Relaxed structures: Co3N

Biaxial strain was applied to Co3N in the (10-10) plane. Positive strain is tensile. The atoms and the rest of the lattice relaxed, so that the only stress is the imposed one.

Co3N (P6322), -1.6% biaxial strain in the (10-10) plane, spin-polarized, relaxed in PBEsol:
{"group": "C222_1", "cell": {"a": 4.394, "b": 7.869, "c": 4.205}, "sites": [["Co", "4a", 0.1753, 0.5, 0], ["Co", "8c", 0.1606, 0.1626, 0.9985], ["N", "4b", 0, 0.3342, 0.75]]}

Co3N (P6322), -1.6% biaxial strain in the (10-10) plane, spin-polarized, relaxed in r2SCAN (doubtful):
{"group": "C222_1", "cell": {"a": 4.462, "b": 7.975, "c": 4.207}, "sites": [["Co", "4a", 0.177, 0.5, 0], ["Co", "8c", 0.1605, 0.1619, 0.9987], ["N", "4b", 0, 0.3337, 0.75]]}

Co3N (P6322), -0.8% biaxial strain in the (10-10) plane, spin-polarized, relaxed in PBEsol:
{"group": "C222_1", "cell": {"a": 4.43, "b": 7.797, "c": 4.239}, "sites": [["Co", "4a", 0.1749, 0.5, 0], ["Co", "8c", 0.1616, 0.1626, 0.9993], ["N", "4b", 0, 0.3337, 0.75]]}

Co3N (P6322), -0.8% biaxial strain in the (10-10) plane, spin-polarized, relaxed in r2SCAN (doubtful):
{"group": "C222_1", "cell": {"a": 4.498, "b": 7.913, "c": 4.242}, "sites": [["Co", "4a", 0.1764, 0.5, 0], ["Co", "8c", 0.1613, 0.1621, 0.9993], ["N", "4b", 0, 0.3336, 0.75]]}

Co3N (P6322), +0.8% biaxial strain in the (10-10) plane, spin-polarized, relaxed in PBEsol:
{"group": "C222_1", "cell": {"a": 4.501, "b": 7.676, "c": 4.308}, "sites": [["Co", "4a", 0.1741, 0.5, 0], ["Co", "8c", 0.1639, 0.1628, 0.0007], ["N", "4b", 0, 0.3329, 0.75]]}

Co3N (P6322), +0.8% biaxial strain in the (10-10) plane, spin-polarized, relaxed in r2SCAN (doubtful):
{"group": "C222_1", "cell": {"a": 4.57, "b": 7.797, "c": 4.31}, "sites": [["Co", "4a", 0.1746, 0.5, 0], ["Co", "8c", 0.1631, 0.1623, 0.0006], ["N", "4b", 0, 0.333, 0.75]]}

Co3N (P6322), +1.6% biaxial strain in the (10-10) plane, spin-polarized, relaxed in PBEsol:
{"group": "C222_1", "cell": {"a": 4.537, "b": 7.623, "c": 4.342}, "sites": [["Co", "4a", 0.1734, 0.5, 0], ["Co", "8c", 0.1651, 0.1629, 0.0014], ["N", "4b", 0, 0.3325, 0.75]]}

Co3N (P6322), +1.6% biaxial strain in the (10-10) plane, spin-polarized, relaxed in r2SCAN (doubtful):
{"group": "C222_1", "cell": {"a": 4.607, "b": 7.742, "c": 4.344}, "sites": [["Co", "4a", 0.1731, 0.5, 0], ["Co", "8c", 0.1641, 0.1623, 0.0012], ["N", "4b", 0, 0.3326, 0.75]]}

Co3N (P6322), +1.6% biaxial strain in the (10-10) plane, other dimensions held, spin-polarized, relaxed in PBEsol:
{"group": "C222_1", "cell": {"a": 4.537, "b": 7.734, "c": 4.342}, "sites": [["Co", "4a", 0.1721, 0.5, 0], ["Co", "8c", 0.1648, 0.1637, 0.0007], ["N", "4b", 0, 0.3329, 0.75]]}

Co3N (P6322), +1.6% biaxial strain in the (10-10) plane, other dimensions held, spin-polarized, relaxed in r2SCAN (doubtful):
{"group": "C222_1", "cell": {"a": 4.607, "b": 7.853, "c": 4.344}, "sites": [["Co", "4a", 0.1724, 0.5, 0], ["Co", "8c", 0.164, 0.163, 0.0006], ["N", "4b", 0, 0.3329, 0.75]]}
